Relaxed structures from a DFT study of these cases:
- HfCl4 adsorbed on a full inhibitor layer of butanethiol (bound by BuSH → C4H9* + S* + ½ H2; 2.7 per nm²), less one molecule per cell, on bare W(110)
- the reaction [S]* + HfCl4 → Cl* + [S]HfCl3* at a full inhibitor layer of butanethiol (bound by BuSH → C4H9* + S* + ½ H2; 2.7 per nm²) on bare W(110)
- the reaction HfCl4 → HfCl3* + Cl* at a full inhibitor layer of butanethiol (bound by BuSH → C4H9* + S* + ½ H2; 2.7 per nm²), less one molecule per cell, on bare W(110)
- HfCl4 adsorbed on a full inhibitor layer of butanethiol (bound by BuSH → C4H9* + S* + ½ H2; 2.7 per nm²) on bare W(110)
- the reaction HfCl4 → HfCl3* + Cl* at a full inhibitor layer of butanethiol (bound by BuSH → C4H9* + S* + ½ H2; 2.7 per nm²) on bare W(110)

They can include metastable forms and reference structures, such as a clean host or a free molecule. Learned potentials proposed many of the starting structures, and made any amorphous part.

A slab (C12H27S3W84), relaxed in r2SCAN+rVV10 with the first 42 atoms held:
126
Lattice="12.9382 0 0 -5.9863 11.47 0 0 0 25" pbc="T T F"
W 3.862 0.273 6
W 11.586 0.819 6
W 6.373 1.365 6
W 1.159 1.912 6
W 8.883 2.458 6
W 3.669 3.004 6
W -1.545 3.55 6
W 6.179 4.096 6
W 0.965 4.643 6
W 8.69 5.189 6
W 3.476 5.735 6
W -1.738 6.281 6
W 5.986 6.827 6
W 0.772 7.374 6
W 8.497 7.92 6
W 3.283 8.466 6
W -1.931 9.012 6
W 5.793 9.558 6
W 0.579 10.104 6
W -4.635 10.651 6
W 3.09 11.197 6
W 0 0 8.235
W 7.724 0.546 8.235
W 2.51 1.092 8.235
W 10.235 1.639 8.235
W 5.021 2.185 8.235
W -0.193 2.731 8.235
W 7.531 3.277 8.235
W 2.317 3.823 8.235
W 10.042 4.37 8.235
W 4.828 4.916 8.235
W -0.386 5.462 8.235
W 7.338 6.008 8.235
W 2.124 6.554 8.235
W -3.09 7.101 8.235
W 4.635 7.647 8.235
W -0.579 8.193 8.235
W 7.145 8.739 8.235
W 1.931 9.285 8.235
W -3.283 9.832 8.235
W 4.441 10.378 8.235
W -0.772 10.924 8.235
W 3.879 0.246 10.448
W -1.546 3.546 10.415
W 5.97 6.841 10.435
W 11.59 0.824 10.48
W 6.379 1.375 10.464
W 1.166 1.899 10.471
W 8.875 2.457 10.486
W 3.671 2.994 10.476
W 6.179 4.107 10.485
W 0.974 4.633 10.471
W 8.68 5.204 10.483
W 3.471 5.731 10.485
W -1.748 6.281 10.501
W 0.773 7.367 10.49
W 8.487 7.925 10.486
W 3.276 8.465 10.475
W -1.947 8.989 10.49
W 5.801 9.57 10.475
W 0.58 10.114 10.459
W -4.631 10.658 10.497
W 3.096 11.203 10.482
W 2.616 1.083 12.618
W 5.064 2.191 12.623
W -0.244 2.775 12.605
W 10.058 4.301 12.607
W 4.805 4.881 12.618
W 4.626 7.678 12.649
W 7.124 8.716 12.632
W 1.916 9.223 12.643
W 4.464 10.436 12.635
W -0.746 10.926 12.587
W 0.056 0.021 12.717
W 7.763 0.53 12.67
W 10.241 1.637 12.712
W 7.512 3.29 12.686
W 2.336 3.806 12.659
W -0.425 5.451 12.658
W 7.269 6.056 12.652
W 2.132 6.526 12.727
W -3.127 7.08 12.743
W -0.57 8.241 12.661
W -3.31 9.817 12.745
S 1.274 2.089 14.346
C 9.447 0.365 14.413
S 8.528 4.908 14.37
S -1.35 6.855 14.438
C 2.903 7.843 14.386
C -5.026 9.965 14.397
H 10.564 2.303 14.618
H 1.76 5.903 14.594
H 8.361 0.214 14.693
H 3.988 7.942 14.696
H 2.463 8.855 14.656
H -2.754 9.965 14.669
H 7.263 10.848 14.694
H 3.942 10.859 14.718
H 7.296 9.099 14.766
C 10.023 1.501 15.249
C 2.239 6.766 15.224
C -3.755 10.042 15.243
H 4.036 5.681 15.626
H 9.204 2.085 15.677
H 1.351 7.169 15.72
H -3.667 11.047 15.665
H 11.851 0.548 15.811
H -3.741 7.989 15.871
H 2.138 4.137 16.165
C 3.165 6.04 16.188
C 11.047 1.107 16.301
H -0.862 3.011 16.306
C -3.658 8.979 16.332
H -1.498 8.993 16.461
C 2.476 4.882 16.89
H 3.536 6.77 16.916
H 10.57 0.423 17.013
C 11.613 2.324 17.019
H -4.522 9.097 16.996
C -2.363 9.095 17.121
H 10.826 2.869 17.545
H 1.603 5.223 17.452
H 3.154 4.384 17.585
H -2.294 10.064 17.621
H -0.565 2.038 17.747
H -2.295 8.316 17.881

A slab (C12Cl4H27HfS3W84), relaxed in r2SCAN+rVV10 with the first 42 atoms held:
131
Lattice="12.9382 0 0 -5.9863 11.47 0 0 0 25" pbc="T T F"
W 3.862 0.273 6
W 11.586 0.819 6
W 6.373 1.365 6
W 1.159 1.912 6
W 8.883 2.458 6
W 3.669 3.004 6
W -1.545 3.55 6
W 6.179 4.096 6
W 0.965 4.643 6
W 8.69 5.189 6
W 3.476 5.735 6
W -1.738 6.281 6
W 5.986 6.827 6
W 0.772 7.374 6
W 8.497 7.92 6
W 3.283 8.466 6
W -1.931 9.012 6
W 5.793 9.558 6
W 0.579 10.104 6
W -4.635 10.651 6
W 3.09 11.197 6
W 0 0 8.235
W 7.724 0.546 8.235
W 2.51 1.092 8.235
W 10.235 1.639 8.235
W 5.021 2.185 8.235
W -0.193 2.731 8.235
W 7.531 3.277 8.235
W 2.317 3.823 8.235
W 10.042 4.37 8.235
W 4.828 4.916 8.235
W -0.386 5.462 8.235
W 7.338 6.008 8.235
W 2.124 6.554 8.235
W -3.09 7.101 8.235
W 4.635 7.647 8.235
W -0.579 8.193 8.235
W 7.145 8.739 8.235
W 1.931 9.285 8.235
W -3.283 9.832 8.235
W 4.441 10.378 8.235
W -0.772 10.924 8.235
W -1.551 3.557 10.412
W 5.961 6.822 10.45
W 0.584 10.101 10.437
W 3.873 0.25 10.459
W 11.594 0.825 10.482
W 6.375 1.369 10.471
W 1.161 1.911 10.475
W 8.887 2.459 10.469
W 3.664 2.994 10.499
W 6.183 4.105 10.479
W 0.975 4.634 10.468
W 8.683 5.204 10.472
W 3.459 5.729 10.49
W -1.744 6.284 10.49
W 0.775 7.369 10.488
W 8.483 7.925 10.475
W 3.283 8.461 10.466
W -1.942 9.002 10.487
W 5.801 9.57 10.472
W -4.625 10.673 10.512
W 3.098 11.203 10.474
W 7.786 0.509 12.639
W 5.122 2.212 12.637
W -0.23 2.788 12.597
W 10.022 4.321 12.598
W -0.412 5.459 12.649
W 7.109 8.682 12.616
W 1.92 9.24 12.62
W 4.482 10.444 12.637
W -0.763 10.895 12.618
W 0.074 0.026 12.748
W 2.644 1.063 12.667
W 10.254 1.641 12.693
W 7.532 3.245 12.675
W 2.329 3.805 12.693
W 4.785 4.919 12.686
W 7.3 6.017 12.683
W 2.113 6.576 12.69
W -3.125 7.106 12.705
W 4.61 7.697 12.651
W -0.587 8.255 12.664
W -3.349 9.769 12.747
C 9.433 0.367 14.387
S 1.069 1.859 14.357
S -1.412 6.803 14.41
C 2.903 7.914 14.356
C -5.053 9.878 14.38
S 8.533 4.745 14.464
Cl 4.401 0.853 14.574
H 10.607 2.264 14.63
H 2.517 8.976 14.553
H 8.343 0.23 14.672
H 3.99 8.02 14.666
H 7.25 9.01 14.723
H -2.802 9.842 14.699
H 7.233 10.76 14.679
H 3.922 10.856 14.698
H 1.56 6.238 14.865
Cl 3.701 4.213 15.018
C 10.013 1.488 15.241
Hf 6.209 4.377 15.211
C -3.806 9.931 15.257
C 2.193 7.02 15.376
H 9.194 2.088 15.644
H 0.607 8.421 15.72
H -3.726 10.926 15.706
H -3.837 7.865 15.847
H 11.783 0.469 15.89
H 2.939 6.455 15.936
C 10.971 1.051 16.338
C 1.29 7.81 16.319
C -3.752 8.846 16.327
H -0.879 2.921 16.437
H -1.596 8.834 16.525
Cl 6.044 6.296 16.606
Cl 6.597 2.547 16.677
H 2.702 9.419 16.721
H 0.668 7.113 16.888
H 10.43 0.376 17.012
H -4.636 8.957 16.964
C 11.526 2.241 17.106
C -2.481 8.933 17.158
C 2.09 8.695 17.267
H 10.721 2.804 17.583
H -2.417 9.892 17.678
H -0.716 1.922 17.883
H -2.447 8.14 17.905
H 2.763 8.101 17.89
H 1.427 9.263 17.922

A slab (C12Cl4H27HfS3W84), relaxed in r2SCAN+rVV10 with the first 42 atoms held:
131
Lattice="12.9382 0 0 -5.9863 11.47 0 0 0 25" pbc="T T F"
W 3.862 0.273 6
W 11.586 0.819 6
W 6.373 1.365 6
W 1.159 1.912 6
W 8.883 2.458 6
W 3.669 3.004 6
W -1.545 3.55 6
W 6.179 4.096 6
W 0.965 4.643 6
W 8.69 5.189 6
W 3.476 5.735 6
W -1.738 6.281 6
W 5.986 6.827 6
W 0.772 7.374 6
W 8.497 7.92 6
W 3.283 8.466 6
W -1.931 9.012 6
W 5.793 9.558 6
W 0.579 10.104 6
W -4.635 10.651 6
W 3.09 11.197 6
W 0 0 8.235
W 7.724 0.546 8.235
W 2.51 1.092 8.235
W 10.235 1.639 8.235
W 5.021 2.185 8.235
W -0.193 2.731 8.235
W 7.531 3.277 8.235
W 2.317 3.823 8.235
W 10.042 4.37 8.235
W 4.828 4.916 8.235
W -0.386 5.462 8.235
W 7.338 6.008 8.235
W 2.124 6.554 8.235
W -3.09 7.101 8.235
W 4.635 7.647 8.235
W -0.579 8.193 8.235
W 7.145 8.739 8.235
W 1.931 9.285 8.235
W -3.283 9.832 8.235
W 4.441 10.378 8.235
W -0.772 10.924 8.235
W -1.55 3.556 10.411
W 5.96 6.823 10.449
W 0.585 10.101 10.438
W 3.873 0.249 10.458
W 11.595 0.825 10.482
W 6.375 1.369 10.472
W 1.161 1.91 10.475
W 8.887 2.459 10.468
W 3.664 2.994 10.499
W 6.182 4.105 10.48
W 0.976 4.634 10.47
W 8.683 5.205 10.469
W 3.459 5.73 10.491
W -1.744 6.284 10.49
W 0.776 7.369 10.488
W 8.482 7.925 10.476
W 3.281 8.461 10.468
W -1.942 9.001 10.488
W 5.801 9.571 10.472
W -4.625 10.673 10.512
W 3.098 11.203 10.475
W 7.788 0.51 12.639
W 5.124 2.211 12.638
W -0.231 2.788 12.597
W 10.024 4.319 12.594
W 7.109 8.686 12.616
W 1.919 9.239 12.624
W 4.481 10.444 12.637
W -0.762 10.894 12.617
W 0.075 0.027 12.749
W 2.647 1.059 12.667
W 10.253 1.642 12.693
W 7.532 3.249 12.677
W 2.329 3.802 12.688
W 4.785 4.918 12.688
W -0.414 5.461 12.652
W 7.297 6.019 12.68
W 2.115 6.572 12.696
W -3.126 7.103 12.705
W 4.612 7.698 12.651
W -0.584 8.257 12.662
W -3.348 9.769 12.746
C 9.435 0.37 14.391
S 1.075 1.864 14.355
S -1.41 6.819 14.409
C 2.906 7.918 14.362
C -5.054 9.878 14.382
S 8.54 4.759 14.457
Cl 4.406 0.847 14.575
H 10.597 2.278 14.617
H 2.491 8.961 14.586
H 8.346 0.232 14.675
H 3.994 8.039 14.664
H 7.246 9.011 14.725
H -2.804 9.83 14.703
H 7.234 10.762 14.682
H 3.925 10.863 14.706
H 1.616 6.179 14.829
Cl 3.725 4.166 15.023
C 10.011 1.5 15.235
Hf 6.217 4.38 15.215
C -3.808 9.927 15.26
C 2.246 6.965 15.353
H 9.19 2.098 15.636
H -3.723 10.921 15.708
H 0.579 8.229 15.839
H 11.794 0.505 15.888
H 3.021 6.394 15.861
H -3.847 7.862 15.852
C 10.978 1.086 16.333
C -3.764 8.842 16.332
H -0.891 2.968 16.392
C 1.344 7.652 16.368
Cl 6.049 6.304 16.602
H -1.611 8.821 16.553
Cl 6.624 2.562 16.687
H 0.086 5.939 16.79
H 1.957 8.373 16.922
H 10.448 0.418 17.02
H -4.654 8.956 16.96
C 11.528 2.294 17.077
C -2.502 8.928 17.175
C 0.707 6.658 17.328
H 10.721 2.856 17.553
H -2.438 9.888 17.692
H -0.703 1.995 17.852
H 1.472 6.1 17.874
H -2.482 8.136 17.925
H 0.075 7.165 18.058
